Relaxed point defects in La3Al4Au4 (Immm)

Each is one defect in a periodic cell, named by the atoms that it adds and removes. Nearby atoms may have rearranged, and its site needn't be the most stable one. Unless it was free, the lattice is the bulk crystal's, which may come from another functional.

One Al vacancy (Al19Au20La15), relaxed in r2SCAN:
54
Lattice="0 7.2915 -8.7942 7.4765 10.9372 -2.1986 7.4765 -10.9372 2.1986" pbc="T T T"
Au 11.707 10.895 -8.9
Al 10.205 8.648 -8.824
Au 7.578 9.169 -8.807
Au 3.122 11.011 -8.826
Au 7.438 12.294 -8.77
Al 4.828 13.153 -8.774
La 5.558 3.993 -6.806
La 5.624 10.589 -6.773
La 7.437 0.024 -6.711
Al 2.661 2.203 -6.564
La 9.259 3.663 -6.637
Al 2.533 5.005 -6.578
Au 10.812 7.293 -6.594
La 9.319 10.865 -6.591
La 7.452 14.567 -6.613
Al 12.353 5.079 -6.527
Au 4.299 7.232 -6.475
La 7.597 7.248 -6.325
Al 4.832 1.446 -4.596
Au 7.414 2.197 -4.558
Au 7.526 -2.186 -4.515
Al 4.892 -1.376 -4.51
Au 7.466 12.383 -4.482
Al 10.094 -1.386 -4.441
Al 10.194 1.417 -4.409
Au 3.262 3.63 -4.414
Au 11.688 3.631 -4.414
Al 10.194 5.844 -4.418
Al 10.093 8.646 -4.388
Au 7.466 -5.122 -4.346
Au 7.412 5.063 -4.269
Al 4.891 8.637 -4.319
Au 7.526 9.446 -4.314
Al 4.831 5.815 -4.232
La 7.598 0.013 -2.503
Au 4.299 0.029 -2.353
Al 12.353 2.183 -2.3
Al 12.305 5.045 -2.252
Al 2.661 5.058 -2.264
La 9.319 -3.604 -2.237
Au 10.813 -0.031 -2.235
Al 2.533 2.256 -2.249
La 9.259 3.599 -2.191
La 5.624 -3.329 -2.056
La 7.436 7.237 -2.116
La 5.558 3.267 -2.021
Au 7.438 -5.033 -0.057
Au 3.122 -3.749 -0.002
Au 7.576 -1.907 -0.022
Al 10.204 -1.386 -0.004
La 2.225 -0.017 -0.017
Al 5.551 -0.013 -0.017
La 13.24 -0.016 -0.017
Au 11.707 -3.634 0.073
